Relaxed structures from a DFT study of these cases:
- an O vacancy with added H near the interface of amorphous HfO2 on amorphous In2O3
- an O vacancy near the interface of amorphous HfO2 on amorphous In2O3

They can include metastable forms and reference structures, such as a clean host or a free molecule. Learned potentials proposed many of the starting structures, and made any amorphous part.

A periodic cell (HHf40In52O158, net moment 1 μB), relaxed in r2SCAN:
251
Lattice="11 0 0 0 11 0 0 0 26.2338" pbc="T T T"
O 9.523 7.11 0.197
Hf 7.695 8.159 0.189
O 5.897 9.485 0.163
Hf 5.536 5.527 0.329
O 0.034 4.602 0.381
In 9.862 0.262 0.632
O 1.073 0.821 0.572
In 1.823 5.744 0.595
O 3.882 6.532 0.555
O 7.746 0.876 0.753
O 2.731 3.693 1.002
O 2.831 9.659 1.125
In 5.741 0.341 1.365
In 0.768 2.946 1.432
In 4.41 8.341 1.548
O 3.791 1.269 1.587
O 6.461 7.219 1.623
O 8.661 9.294 1.65
O 9.9 2.023 1.887
In 10.706 8.332 1.913
In 7.917 2.904 2.062
O 5.579 4.603 2.084
O 1.489 7.259 2.099
In 2.125 0.149 2.456
O 6.104 1.99 2.641
In 4.189 3.066 2.702
O 0.996 4.754 2.901
O 8.248 4.808 2.918
O 5.522 9.987 3.044
O 0.18 10.198 3.037
O 1.366 1.955 3.284
In 7.458 9.174 3.318
In 6.456 5.94 3.463
O 4.27 7.405 3.467
In 10.126 5.339 3.614
In 2.34 6.428 3.805
O 10.041 7.468 3.76
In 10.27 1.457 3.917
O 8.235 2.071 4.107
O 3.496 4.487 4.177
O 7.156 7.573 4.494
O 2.656 10.548 4.491
In 6.334 0.989 4.596
O 4.354 1.98 4.65
In 1.572 3.597 4.666
O 10.429 3.435 4.786
In 4.196 9.01 4.874
O 7.846 10.475 4.885
In 0.755 9.58 5.016
O 2.209 8.046 5.287
O 6.407 4.987 5.416
In 8.289 3.581 5.595
O 1.286 5.58 5.574
O 10.678 0.471 5.681
O 9.21 5.492 5.658
In 8.941 7.52 5.657
In 4.778 3.702 5.831
In 3.192 0.845 6.136
O 5.079 10.645 6.127
O 6.681 2.375 6.266
O 1.829 2.538 6.437
O 10.334 8.907 6.47
In 8.951 10.556 6.645
O 4.583 7.883 6.67
In 10.761 4.943 6.986
In 2.615 6.73 7.007
In 6.004 6.317 7.155
O 7.551 7.891 7.179
O 4.163 5.173 7.255
O 9.632 3.121 7.448
In 0.313 1.585 7.527
O 4.195 2.309 7.478
O 1.86 10.886 7.618
In 5.992 1.365 7.928
In 5.702 9.315 7.877
O 1.548 5.016 8.149
O 7.383 10.748 8.082
O 10.049 6.451 8.275
O 10.092 0.114 8.388
In 2.958 3.607 8.546
O 7.279 5.133 8.6
O 1.673 7.708 8.581
In 0.369 9.305 8.557
O 4.693 10.931 9.033
In 8.25 7.175 9.079
O 5.946 7.632 9.124
O 1.488 2.166 9.368
In 8.709 3.514 9.358
In 2.65 0.347 9.609
O 6.62 2.366 9.656
In 0.657 6.099 9.681
O 9.564 8.855 9.688
In 8.614 10.806 9.989
O 10.431 4.41 10.06
O 4.037 4.177 10.194
In 6.03 4.47 10.181
O 1.321 9.995 10.456
O 9.341 1.81 10.646
In 5.564 0.808 10.901
O 6.67 10.001 10.885
In 0.359 2.885 11.09
O 7.924 7.308 11.188
In 5.68 8 11.172
O 7.829 4.261 11.316
O 3.577 7.43 11.257
O 3.582 1.119 11.365
O 0.478 7.14 11.455
O 1.69 4.679 11.595
O 5.734 5.891 11.742
In 9.701 8.271 11.79
In 2.004 8.605 11.84
In 3.656 5.416 11.949
O 9.036 10.286 12.064
In 8.281 2.581 12.429
O 6.722 1.195 12.54
In 7.679 5.865 12.732
O 0.957 1.594 12.755
O 10.235 3.672 12.904
In 0.224 5.503 12.934
In 3.028 2.266 13.033
O 4.464 3.705 13.129
O 5.832 8.662 13.211
In 7.196 10.249 13.212
In 10.513 0.022 13.281
O 0.2 9.06 13.292
O 9.514 6.801 13.405
O 3.114 9.07 13.552
O 9.264 1.563 14.026
O 7.214 3.521 14.179
O 3.983 6.087 14.173
O 1.614 3.915 14.272
O 3.637 1.035 14.606
Hf 0.123 2.66 14.618
O 6.725 6.053 14.572
O 0.788 6.437 14.738
Hf 4.525 8.098 14.708
O 8.708 9.262 14.705
Hf 5.404 4.347 14.791
In 2.236 10.446 14.797
O 0.494 0.553 15.149
Hf 10.439 8.034 15.09
O 6.885 0.364 15.159
Hf 2.433 5.509 15.522
Hf 7.935 2.226 15.604
O 9.697 3.658 15.657
O 1.192 8.839 15.711
O 6.146 8.444 15.88
O 3.604 3.866 15.957
O 3.84 9.773 16.082
Hf 4.917 0.648 16.176
O 5.898 2.621 16.255
O 9.256 6.57 16.265
O 3.352 7.183 16.342
Hf 7.161 6.864 16.422
Hf 8.07 10.091 16.481
O 9.126 0.853 16.594
O 0.887 2.44 16.657
O 5.705 5.391 16.699
O 10.07 9.45 16.907
Hf 9.409 4.776 17.275
Hf 2.288 8.54 17.342
Hf 0.064 0.741 17.388
O 1.761 5.085 17.389
O 8.046 3.265 17.46
O 6.223 10.743 17.482
O 3.659 1.182 17.637
Hf 2.58 3.134 17.65
O 7.849 8.393 17.772
O 1.547 10.424 17.879
Hf 6.242 4.005 17.97
O 7.668 5.649 18.214
O 0.695 7.512 18.156
O 4.406 3.456 18.577
O 10.61 4.517 18.8
Hf 9.925 8.643 18.78
O 8.469 10.408 18.815
O 10.082 1.591 19.018
O 1.516 1.662 19.045
Hf 6.555 9.729 19.125
O 3.217 8.994 19.187
Hf 2.932 0.094 19.331
Hf 1.23 5.844 19.383
O 5.857 7.888 19.421
O 2.102 3.914 19.637
O 3.263 6.12 19.689
O 9.136 7.173 19.882
O 6.172 4.534 20.028
O 4.959 10.828 19.968
Hf 0.187 2.976 20.13
Hf 7.201 6.438 20.169
O 10.531 9.902 20.215
Hf 8.963 0.613 20.41
H 2.532 2.112 20.421
Hf 4.132 3.968 20.5
Hf 4.066 7.644 20.546
O 7.236 1.806 20.561
O 0.598 7.41 20.694
O 3.414 1.934 20.804
O 7.212 10.253 21.048
O 0.28 4.928 21.205
O 1.983 10.755 21.201
O 9.562 2.52 21.326
O 8.424 5.157 21.291
O 5.507 6.588 21.506
Hf 5.76 0.755 21.619
Hf 0.883 9.114 21.727
Hf 7.449 3.5 21.798
Hf 9.92 6.537 21.84
O 7.812 7.619 21.941
O 1.048 2.486 22.007
O 5.342 2.863 21.997
O 3.147 4.761 22.049
O 2.835 8.063 22.064
O 9.342 0.126 22.348
O 10.037 8.536 22.618
O 4.263 0.029 22.719
Hf 2.447 1.078 22.87
Hf 8.076 9.541 22.868
Hf 1.285 4.451 23.072
O 6.443 4.734 23.196
Hf 10.207 1.802 23.286
O 0.611 6.451 23.274
Hf 6.564 6.76 23.371
O 6.792 0.286 23.469
O 8.152 2.701 23.455
O 6.168 8.8 23.585
Hf 4.427 4.4 23.651
O 0.782 0.607 23.82
O 2.972 2.83 23.847
O 9.132 6.309 23.843
O 1.185 9.047 23.801
O 10.68 3.684 24.006
O 4.611 6.418 24.003
Hf 2.661 7.312 24.024
O 2.5 5.243 24.546
Hf 5.045 10.283 24.518
Hf 10.49 7.892 24.673
O 8.592 9.015 24.777
O 3.131 0.409 24.878
O 3.559 8.914 24.881
O 9.357 1.127 25.019
Hf 7.449 1.812 25.14
In 9.396 4.866 25.392
O 6.914 6.53 25.42
O 5.503 1.131 25.546
O 4.979 3.886 25.527
O 1.321 7.442 25.615
Hf 1.81 10.038 25.603
In 3.538 2.229 25.897
O 7.872 3.597 26.165
O 10.868 9.49 26.23

A periodic cell (HHf40In52O158, charge -1), relaxed in r2SCAN:
251
Lattice="11 0 0 0 11 0 0 0 26.2338" pbc="T T T"
O 9.507 7.12 0.213
Hf 7.687 8.144 0.197
O 5.874 9.476 0.152
Hf 5.572 5.513 0.339
O 0.017 4.579 0.371
In 1.828 5.711 0.548
O 3.904 6.507 0.52
O 1.024 0.837 0.579
In 9.823 0.243 0.69
O 7.718 0.856 0.747
O 2.708 3.699 1.007
O 2.796 9.673 1.09
In 5.716 0.329 1.388
In 0.732 2.93 1.434
In 4.369 8.331 1.525
O 3.769 1.279 1.615
O 6.455 7.182 1.588
O 8.644 9.316 1.633
O 9.839 2.033 1.939
In 10.716 8.307 1.88
O 1.514 7.232 2.039
In 7.87 2.961 2.09
O 5.608 4.553 2.08
In 2.092 0.143 2.454
O 6.117 1.942 2.682
In 4.208 3.052 2.724
O 0.962 4.731 2.895
O 8.22 4.884 2.873
O 5.427 9.893 2.971
O 0.181 10.154 2.993
O 1.304 1.943 3.289
In 7.421 9.251 3.291
O 4.295 7.343 3.443
In 6.387 5.977 3.467
In 10.094 5.337 3.593
In 2.344 6.416 3.749
O 10.066 7.462 3.731
In 10.209 1.543 3.985
O 8.202 2.229 4.195
O 3.508 4.491 4.152
O 7.119 7.635 4.448
O 2.64 10.571 4.486
In 1.607 3.581 4.632
In 6.351 1.063 4.684
O 4.356 2.005 4.679
In 4.196 9.016 4.822
O 7.866 10.555 4.839
O 10.458 3.501 4.896
In 0.733 9.579 4.982
O 2.214 8.058 5.202
O 6.385 5.024 5.427
O 1.344 5.593 5.53
In 8.899 7.576 5.571
O 10.65 0.476 5.687
In 8.222 3.672 5.729
O 9.195 5.556 5.659
In 4.759 3.717 5.865
In 3.192 0.844 6.146
O 5.079 10.644 6.09
O 6.65 2.423 6.37
O 1.824 2.542 6.421
O 10.319 8.896 6.46
O 4.564 7.902 6.649
In 8.927 10.547 6.657
In 10.813 4.901 6.835
In 2.634 6.744 6.918
O 7.547 7.921 7.143
O 4.125 5.193 7.238
In 5.968 6.34 7.186
In 0.295 1.613 7.527
O 4.168 2.306 7.515
O 9.674 3.186 7.543
O 1.853 10.906 7.623
In 5.666 9.363 7.853
In 5.983 1.415 8.051
O 1.498 4.993 8.119
O 7.371 10.776 8.106
O 10.08 0.133 8.394
O 1.558 7.704 8.405
O 9.827 6.022 8.463
In 0.407 9.405 8.518
In 2.937 3.62 8.57
O 7.213 5.143 8.598
In 8.182 7.258 9.057
O 5.943 7.687 9.111
O 4.675 10.912 9.059
O 1.468 2.158 9.365
In 9.017 4.009 9.408
In 2.667 0.363 9.623
In 0.636 6.192 9.554
O 9.615 8.817 9.625
O 6.448 2.3 9.846
In 8.615 10.865 10.002
O 4.045 4.352 10.112
In 6.067 4.379 10.201
O 1.38 9.939 10.418
O 10.713 4.537 10.52
O 9.381 1.89 10.603
O 6.657 10.007 10.92
In 5.49 0.783 11.023
In 0.387 2.65 11.165
O 7.95 7.334 11.178
In 5.7 7.994 11.179
O 7.934 4.293 11.283
O 3.612 7.407 11.287
O 3.512 1.16 11.409
O 0.625 7.053 11.416
O 5.797 5.87 11.729
In 9.789 8.232 11.697
O 1.969 4.188 11.936
In 2.05 8.606 11.872
In 3.729 5.391 11.967
O 9.067 10.241 12.042
In 8.322 2.561 12.4
O 6.766 1.179 12.581
In 0.261 5.323 12.707
In 7.703 5.867 12.724
O 0.921 1.427 12.864
O 10.26 3.546 12.993
In 2.954 2.409 13.061
O 4.59 3.673 13.14
O 5.871 8.638 13.232
O 0.229 8.964 13.201
In 7.226 10.228 13.195
O 9.582 6.723 13.299
In 10.431 10.872 13.466
O 3.132 9.087 13.585
O 9.221 1.489 14.052
O 7.282 3.541 14.15
O 4.037 6.07 14.174
O 1.638 3.762 14.461
O 0.881 6.329 14.502
O 3.642 1.07 14.61
O 6.8 6.055 14.586
Hf 0.115 2.558 14.687
Hf 4.549 8.098 14.73
Hf 5.472 4.344 14.785
O 8.894 9.272 14.767
In 2.249 10.466 14.844
Hf 10.501 7.809 14.929
O 6.915 0.303 15.163
O 0.47 0.475 15.244
Hf 2.46 5.477 15.469
Hf 7.94 2.221 15.592
O 9.684 3.6 15.691
O 1.116 8.753 15.669
O 6.176 8.416 15.899
O 3.665 3.894 15.973
O 3.899 9.767 16.045
Hf 4.978 0.619 16.108
O 5.918 2.615 16.21
O 9.311 6.512 16.224
O 3.327 7.19 16.311
Hf 7.203 6.858 16.441
Hf 8.17 10.111 16.526
O 9.113 0.904 16.639
O 0.874 2.385 16.727
O 5.737 5.406 16.706
O 10.175 9.689 17.166
Hf 9.4 4.72 17.291
O 1.715 5.064 17.325
Hf 2.227 8.501 17.328
Hf 0.056 0.657 17.477
O 8.015 3.247 17.483
O 6.281 10.726 17.497
O 3.738 1.206 17.598
Hf 2.581 3.136 17.573
O 7.976 8.39 17.732
O 1.706 10.458 17.689
Hf 6.232 4.015 17.986
O 0.645 7.471 18.123
O 7.678 5.638 18.247
O 4.398 3.455 18.543
O 10.599 4.436 18.801
Hf 9.97 8.629 18.867
O 8.465 10.373 18.942
O 1.483 1.525 19.083
O 10.045 1.56 19.08
Hf 6.578 9.664 19.118
Hf 3.011 0.166 19.192
O 3.145 9.01 19.153
Hf 1.197 5.785 19.329
O 5.85 7.807 19.301
O 2.106 3.843 19.577
O 3.142 6.205 19.568
O 9.027 7.211 19.939
O 4.955 10.648 19.937
Hf 0.241 2.89 20.13
O 6.128 4.46 20.077
Hf 7.137 6.393 20.203
O 10.662 9.935 20.244
Hf 4.027 7.642 20.438
Hf 8.886 0.648 20.471
Hf 4.081 3.648 20.502
O 7.17 1.808 20.611
O 0.469 7.377 20.603
O 3.711 1.68 20.725
O 7.142 10.249 21.089
O 0.289 4.889 21.178
O 8.418 5.112 21.281
O 2.133 10.612 21.284
O 9.575 2.502 21.371
Hf 5.601 0.763 21.547
O 5.465 6.656 21.474
H 2.959 10.201 21.628
Hf 0.795 8.99 21.723
Hf 9.871 6.487 21.83
Hf 7.417 3.493 21.852
O 1.099 2.446 21.998
O 3.165 4.681 21.967
O 7.773 7.586 21.998
O 2.797 8.079 21.988
O 5.338 2.849 22.172
O 9.319 0.11 22.382
O 9.986 8.501 22.603
O 4.202 10.934 22.736
Hf 2.466 1.152 22.937
Hf 8.009 9.559 22.88
Hf 1.299 4.463 23.014
O 0.675 6.499 23.147
O 6.441 4.8 23.176
Hf 10.2 1.799 23.315
Hf 6.453 6.823 23.366
O 6.747 0.323 23.518
O 8.181 2.748 23.514
Hf 4.425 4.42 23.607
O 6.12 8.845 23.596
O 0.806 0.616 23.842
O 1.139 9.055 23.794
O 2.965 2.862 23.871
O 9.242 6.265 23.869
O 4.533 6.459 23.921
O 10.729 3.675 23.986
Hf 2.613 7.333 23.986
O 2.486 5.258 24.491
Hf 5.03 10.306 24.564
Hf 10.46 7.885 24.67
O 8.563 8.994 24.77
O 3.131 0.464 24.905
O 3.502 8.946 24.856
O 9.36 1.123 25.046
Hf 7.432 1.781 25.145
In 9.387 4.806 25.38
O 6.893 6.54 25.379
O 4.969 3.918 25.49
O 5.476 1.156 25.598
O 1.272 7.385 25.576
Hf 1.771 10.085 25.577
In 3.562 2.272 25.929
O 7.831 3.599 26.18
O 10.854 9.493 26.212

A periodic cell (HHf40In52O158, charge -1), relaxed in r2SCAN:
251
Lattice="11 0 0 0 11 0 0 0 26.2338" pbc="T T T"
O 5.901 9.476 0.138
O 9.521 7.107 0.191
Hf 7.685 8.152 0.184
Hf 5.565 5.51 0.324
O 0.019 4.591 0.374
In 1.832 5.713 0.547
O 3.902 6.505 0.539
O 1.038 0.827 0.578
In 9.838 0.249 0.674
O 7.724 0.862 0.754
O 2.709 3.679 0.999
O 2.813 9.654 1.107
In 5.72 0.328 1.367
In 0.734 2.933 1.432
In 4.395 8.327 1.531
O 3.774 1.266 1.593
O 6.453 7.191 1.585
O 8.654 9.3 1.627
O 9.847 2.033 1.934
In 10.715 8.303 1.878
O 1.502 7.221 2.048
In 7.874 2.956 2.087
O 5.612 4.558 2.07
In 2.099 0.14 2.451
O 6.113 1.944 2.67
In 4.206 3.051 2.698
O 0.964 4.721 2.897
O 8.225 4.879 2.874
O 5.439 9.896 2.962
O 0.184 10.15 2.991
O 1.308 1.937 3.289
In 7.428 9.245 3.284
In 6.39 5.975 3.46
O 4.3 7.341 3.451
In 10.1 5.335 3.592
O 10.063 7.46 3.731
In 2.35 6.411 3.751
In 10.214 1.536 3.979
O 3.511 4.485 4.141
O 8.204 2.219 4.185
O 7.12 7.631 4.444
O 2.642 10.564 4.484
In 1.611 3.575 4.63
In 6.348 1.057 4.669
O 4.353 2 4.667
In 4.197 9.012 4.825
O 7.864 10.549 4.835
O 10.458 3.494 4.896
In 0.734 9.574 4.979
O 2.214 8.053 5.207
O 6.388 5.02 5.422
O 1.348 5.587 5.53
In 8.898 7.571 5.569
O 10.65 0.472 5.684
In 8.226 3.666 5.717
O 9.198 5.551 5.659
In 4.762 3.713 5.851
In 3.193 0.842 6.14
O 5.08 10.64 6.087
O 6.652 2.416 6.358
O 1.825 2.541 6.424
O 10.318 8.893 6.459
O 4.564 7.898 6.653
In 8.925 10.545 6.653
In 10.815 4.896 6.834
In 2.633 6.74 6.922
O 7.547 7.916 7.142
O 4.127 5.186 7.232
In 5.97 6.334 7.182
In 0.294 1.609 7.525
O 4.172 2.303 7.506
O 9.675 3.182 7.544
O 1.853 10.905 7.619
In 5.666 9.359 7.854
In 5.986 1.413 8.044
O 1.498 4.992 8.121
O 7.371 10.771 8.106
O 10.078 0.13 8.393
O 1.557 7.7 8.412
O 9.827 6.018 8.464
In 0.404 9.402 8.512
In 2.939 3.616 8.56
O 7.213 5.141 8.598
In 8.183 7.255 9.056
O 5.946 7.684 9.112
O 4.675 10.912 9.056
O 1.468 2.157 9.366
In 9.018 4.008 9.406
In 2.667 0.363 9.617
In 0.634 6.187 9.559
O 9.615 8.815 9.629
O 6.45 2.297 9.841
In 8.614 10.862 10.004
O 4.043 4.337 10.114
In 6.066 4.375 10.198
O 1.378 9.94 10.411
O 10.711 4.534 10.525
O 9.381 1.886 10.608
O 6.649 10.002 10.927
In 5.489 0.782 11.018
In 0.384 2.647 11.168
O 7.952 7.331 11.18
In 5.701 7.99 11.179
O 7.933 4.291 11.284
O 3.612 7.396 11.276
O 3.509 1.15 11.412
O 0.622 7.051 11.424
O 5.795 5.865 11.73
In 9.787 8.235 11.701
In 2.051 8.6 11.849
O 1.966 4.185 11.943
In 3.729 5.385 11.964
O 9.057 10.238 12.047
In 8.319 2.56 12.4
O 6.765 1.179 12.578
In 0.266 5.326 12.726
In 7.705 5.867 12.722
O 0.917 1.419 12.876
O 10.263 3.546 12.996
In 2.949 2.409 13.054
O 4.585 3.668 13.142
O 5.867 8.626 13.237
O 0.235 8.977 13.209
In 7.211 10.229 13.206
O 9.585 6.731 13.307
In 10.405 10.871 13.484
O 3.138 9.07 13.565
O 9.216 1.497 14.057
O 7.27 3.539 14.158
O 4.035 6.059 14.182
O 1.635 3.765 14.468
O 0.88 6.334 14.531
O 3.625 1.066 14.603
O 6.801 6.056 14.583
Hf 0.114 2.561 14.693
Hf 4.54 8.084 14.728
Hf 5.46 4.345 14.786
O 8.874 9.277 14.766
In 2.235 10.466 14.774
Hf 10.504 7.824 14.935
O 6.896 0.315 15.173
O 0.471 0.475 15.259
Hf 2.459 5.456 15.499
Hf 7.927 2.219 15.593
O 9.688 3.611 15.689
O 1.126 8.776 15.674
O 6.154 8.418 15.906
O 3.664 3.873 15.996
Hf 4.918 0.643 16.148
O 3.829 9.761 16.062
O 5.907 2.613 16.229
O 9.321 6.531 16.224
O 3.34 7.171 16.321
Hf 7.206 6.866 16.428
Hf 8.131 10.117 16.533
O 9.104 0.905 16.633
O 0.872 2.388 16.743
O 5.734 5.415 16.704
O 10.149 9.688 17.131
Hf 9.413 4.739 17.284
Hf 2.269 8.53 17.3
O 1.744 5.074 17.362
Hf 0.035 0.661 17.463
O 8.023 3.261 17.478
O 6.212 10.715 17.477
O 3.672 1.175 17.632
Hf 2.583 3.105 17.628
O 7.958 8.391 17.747
O 1.623 10.416 17.853
Hf 6.233 4.013 17.969
O 0.693 7.493 18.137
O 7.695 5.655 18.216
O 4.413 3.425 18.588
O 10.608 4.503 18.813
Hf 9.982 8.632 18.831
O 8.402 10.439 18.874
O 1.531 1.609 19.126
O 10.072 1.588 19.063
Hf 6.53 9.736 19.137
O 3.231 8.956 19.156
Hf 2.946 0.062 19.316
Hf 1.23 5.823 19.359
O 5.876 7.87 19.392
O 2.098 3.896 19.609
O 3.265 6.09 19.679
O 9.12 7.17 19.909
O 6.171 4.533 20.024
O 4.953 10.823 19.975
Hf 0.196 2.958 20.145
Hf 7.204 6.43 20.169
O 10.541 9.93 20.235
Hf 8.933 0.629 20.441
H 2.557 2.045 20.384
Hf 4.124 3.96 20.495
Hf 4.064 7.625 20.519
O 7.217 1.817 20.587
O 0.574 7.427 20.646
O 3.427 1.94 20.837
O 7.17 10.257 21.084
O 0.292 4.928 21.198
O 2.008 10.731 21.206
O 8.426 5.153 21.302
O 9.555 2.531 21.354
O 5.503 6.585 21.491
Hf 5.738 0.764 21.634
Hf 0.891 9.108 21.724
Hf 7.449 3.504 21.822
Hf 9.921 6.533 21.835
O 1.042 2.482 22.02
O 5.336 2.881 22.025
O 3.139 4.759 22.045
O 7.801 7.618 21.952
O 2.832 8.048 22.035
O 9.32 0.131 22.373
O 10.034 8.536 22.609
O 4.253 0.024 22.729
Hf 2.44 1.075 22.868
Hf 8.062 9.541 22.872
Hf 1.284 4.447 23.065
O 6.444 4.746 23.203
O 0.637 6.464 23.237
Hf 10.198 1.804 23.31
Hf 6.534 6.774 23.361
O 6.777 0.299 23.492
O 8.147 2.708 23.481
Hf 4.426 4.391 23.641
O 6.149 8.808 23.58
O 0.774 0.601 23.821
O 2.966 2.827 23.843
O 9.169 6.304 23.842
O 1.187 9.047 23.787
O 10.678 3.692 24.007
O 4.59 6.419 23.974
Hf 2.651 7.309 24.005
O 2.491 5.238 24.546
Hf 5.035 10.283 24.53
Hf 10.484 7.891 24.661
O 8.581 9.003 24.769
O 3.117 0.412 24.881
O 3.545 8.911 24.869
O 9.357 1.141 25.051
Hf 7.437 1.805 25.158
In 9.378 4.866 25.397
O 6.922 6.52 25.393
O 4.97 3.882 25.516
O 5.482 1.133 25.563
O 1.31 7.431 25.595
Hf 1.793 10.039 25.592
In 3.525 2.231 25.898
O 7.84 3.608 26.175
O 10.856 9.49 26.205

A periodic cell (HHf40In52O158, charge +1), relaxed in HSE06:
251
Lattice="11 0 0 0 11 0 0 0 26.2338" pbc="T T T"
O 7.795 3.671 0.004
O 10.857 9.461 0.002
Hf 7.729 8.104 0.198
Hf 5.624 5.419 0.267
O 9.52 7.094 0.255
O 5.83 9.469 0.307
O 0.01 4.506 0.358
In 1.815 5.616 0.529
O 3.908 6.389 0.463
O 1.032 0.792 0.631
In 9.839 0.225 0.682
O 7.713 0.876 0.842
O 2.683 3.628 1.016
O 2.768 9.636 1.176
In 4.293 8.237 1.308
In 5.679 0.348 1.438
In 0.72 2.877 1.448
O 6.496 7.113 1.547
O 3.736 1.259 1.64
O 8.669 9.327 1.64
In 10.751 8.271 1.865
O 9.872 1.974 1.972
O 1.505 7.126 2.039
In 7.892 2.863 2.052
O 5.557 4.607 2.082
In 2.089 0.136 2.493
O 6.069 2.027 2.672
In 4.183 3.077 2.685
O 0.905 4.651 2.889
O 0.242 10.063 3.044
O 8.175 4.697 3.162
O 1.289 1.914 3.342
O 4.303 7.49 3.339
In 7.513 9.314 3.312
O 5.622 10.215 3.281
In 6.315 6.059 3.407
In 10.118 5.343 3.605
In 2.379 6.424 3.735
O 10.025 7.421 3.687
In 10.227 1.53 4.029
O 8.201 2.049 4.121
O 3.458 4.536 4.121
O 7.157 7.658 4.383
O 2.666 10.568 4.546
In 6.301 0.996 4.619
In 1.575 3.587 4.629
O 4.302 2.06 4.663
In 4.238 9.074 4.797
O 10.393 3.485 4.926
O 7.901 10.501 4.946
In 0.773 9.57 5.015
O 2.252 8.034 5.182
In 8.068 3.792 5.286
O 6.282 5.133 5.363
O 1.267 5.596 5.494
In 8.895 7.565 5.547
O 10.701 0.464 5.715
O 9.17 5.551 5.687
In 4.732 3.764 5.82
In 3.195 0.903 6.152
O 6.639 2.513 6.222
O 5.087 10.757 6.153
O 1.813 2.558 6.416
O 10.323 8.877 6.412
O 4.601 7.998 6.611
In 8.988 10.547 6.68
In 10.761 4.828 6.83
In 2.59 6.74 6.878
O 7.572 7.916 7.127
O 4.112 5.273 7.175
In 5.95 6.408 7.17
O 4.187 2.4 7.482
In 0.34 1.609 7.577
O 9.848 3.142 7.708
O 1.888 10.941 7.654
In 5.683 9.444 7.849
In 6.02 1.486 7.922
O 1.5 5.016 8.079
O 7.403 10.844 8.07
O 1.53 7.712 8.349
O 10.119 0.11 8.412
O 9.813 5.983 8.486
In 2.937 3.659 8.565
O 7.181 5.235 8.581
In 0.452 9.428 8.569
O 4.709 0.01 9.014
In 8.187 7.258 9.031
O 5.939 7.783 9.084
O 1.535 2.171 9.393
In 9.064 4.01 9.429
In 0.631 6.2 9.515
O 9.636 8.817 9.601
In 2.72 0.39 9.651
O 6.474 2.363 9.719
In 8.632 10.888 10.003
O 4.059 4.402 10.073
In 6.079 4.412 10.152
O 1.472 9.934 10.409
O 10.771 4.538 10.535
O 9.421 1.887 10.625
In 5.546 0.872 10.932
O 6.689 10.079 10.851
O 7.949 7.373 11.136
In 0.43 2.652 11.184
O 7.953 4.299 11.242
In 5.706 8.022 11.15
O 3.628 7.43 11.314
O 3.583 1.19 11.41
O 0.636 7.08 11.356
O 5.817 5.892 11.672
In 9.793 8.248 11.664
In 2.062 8.608 11.907
O 2.008 4.192 11.986
In 3.755 5.404 11.952
O 9.076 10.248 12.028
In 8.376 2.596 12.413
O 6.807 1.239 12.494
In 0.275 5.327 12.642
In 7.71 5.896 12.659
O 0.952 1.428 12.863
O 10.305 3.543 12.996
In 2.995 2.406 13.096
O 4.602 3.705 13.11
In 7.2 10.299 13.124
O 9.598 6.702 13.215
O 5.85 8.718 13.164
O 0.23 8.97 13.153
In 10.445 10.873 13.46
O 3.105 9.138 13.625
O 9.23 1.478 14.047
O 7.298 3.534 14.14
O 4.075 6.13 14.151
O 0.913 6.326 14.412
O 1.67 3.724 14.54
O 6.843 6.073 14.524
O 3.626 1.111 14.694
Hf 0.128 2.551 14.701
Hf 5.508 4.38 14.745
Hf 4.566 8.168 14.715
O 8.928 9.243 14.704
Hf 10.51 7.78 14.848
In 2.261 10.486 14.954
O 6.874 0.296 15.122
O 0.458 0.473 15.246
Hf 2.49 5.53 15.422
Hf 7.931 2.212 15.591
O 9.693 3.578 15.688
O 1.062 8.731 15.67
O 6.274 8.47 15.82
O 3.733 3.968 15.904
O 3.975 9.793 16.05
Hf 4.955 0.645 16.208
O 5.924 2.617 16.214
O 9.324 6.527 16.183
O 3.317 7.254 16.277
Hf 7.236 6.864 16.38
Hf 8.114 10.055 16.4
O 9.047 0.854 16.63
O 5.778 5.441 16.646
O 0.857 2.347 16.822
O 10.088 9.704 17.198
Hf 9.41 4.722 17.271
O 1.763 5.09 17.282
Hf 2.641 3.167 17.427
Hf 2.144 8.459 17.352
Hf 10.981 0.635 17.489
O 8.015 3.273 17.456
O 3.629 1.218 17.639
O 1.699 10.428 17.627
O 6.408 10.775 17.555
O 7.941 8.424 17.746
Hf 6.237 4.054 17.959
O 0.602 7.392 18.126
O 7.699 5.672 18.192
O 4.381 3.53 18.47
O 10.58 4.417 18.791
Hf 9.898 8.558 18.819
O 9.848 1.518 19.085
O 3.026 8.871 19.219
Hf 6.586 9.678 19.186
Hf 2.859 0.062 19.296
O 1.174 1.205 19.295
Hf 1.181 5.717 19.344
O 5.834 7.847 19.375
O 8.568 10.1 19.415
O 2.016 3.695 19.472
O 3.199 5.981 19.671
O 4.864 10.65 19.792
O 9.113 7.087 19.918
O 6.116 4.549 19.993
H 0.295 10.709 19.968
Hf 0.144 2.827 20.133
O 0.055 9.769 20.061
Hf 7.173 6.395 20.178
Hf 3.968 3.801 20.412
Hf 8.631 0.809 20.529
O 6.997 1.968 20.52
Hf 4.024 7.535 20.468
O 3.604 1.745 20.57
O 0.583 7.286 20.652
O 0.272 4.825 21.179
O 6.924 10.462 21.204
Hf 5.356 0.92 21.294
O 9.469 2.552 21.382
O 8.346 5.169 21.378
O 2.111 10.615 21.363
O 5.489 6.575 21.484
Hf 9.928 6.498 21.838
Hf 1.056 8.914 21.784
Hf 7.325 3.554 21.893
O 0.998 2.384 22.026
O 5.21 2.992 22.032
O 3.065 4.67 21.99
O 7.77 7.664 21.951
O 2.895 7.938 22.082
O 9.296 0.104 22.293
O 10.102 8.495 22.573
O 4.404 0.184 22.833
Hf 2.383 1.017 22.894
Hf 8.003 9.569 22.909
Hf 1.262 4.395 23.038
O 0.684 6.443 23.202
Hf 10.163 1.76 23.325
O 6.424 4.743 23.287
Hf 6.476 6.795 23.335
O 8.029 2.583 23.468
Hf 4.371 4.355 23.592
O 6.086 8.785 23.604
O 2.912 2.791 23.847
O 0.739 0.562 23.879
O 9.25 6.259 23.877
O 4.558 6.379 23.943
O 1.239 8.986 23.85
O 6.995 0.067 24.001
O 10.623 3.653 23.965
Hf 2.669 7.251 24.085
O 2.473 5.181 24.526
Hf 10.493 7.839 24.649
Hf 5.07 10.291 24.582
O 8.607 8.897 24.745
O 3.102 0.372 24.895
O 3.562 8.862 25.002
O 9.392 1.205 25.126
Hf 7.408 1.705 25.188
In 9.383 4.783 25.377
O 6.903 6.549 25.36
O 4.928 3.837 25.482
O 1.272 7.327 25.629
Hf 1.788 10.03 25.628
O 5.429 1.141 25.659
In 3.512 2.207 25.893
